Relaxed surfaces of GdCoGa2 (Cmcm)

Miller indices refer to the conventional cell with roughly a = 4.1 Å, b = 10.1 Å, c = 6.6 Å. A slab's termination, or an adsorbate's site, needn't be the most stable one. Unless it was free, the lattice is the bulk crystal's, which may come from another functional.

A (010) slab (4 Co, 8 Ga and 4 Gd atoms, net moment 25.4 μB), relaxed in r2SCAN:
16
Lattice="4.0411 0 0 0 6.8077 0 0 0 24.2343" pbc="T T F"
Gd 0 1.702 7.918
Ga 2.021 3.829 8.605
Ga 2.021 6.382 8.605
Co 0 5.106 9.194
Co 2.021 1.702 9.881
Ga 0 0.364 10.6
Ga 0 3.039 10.6
Gd 2.021 5.106 11.492
Gd 2.021 1.702 12.742
Ga 0 3.768 13.635
Ga 0 6.443 13.635
Co 2.021 5.106 14.353
Co 0 1.702 15.04
Ga 2.021 0.426 15.629
Ga 2.021 2.978 15.629
Gd 0 5.106 16.316
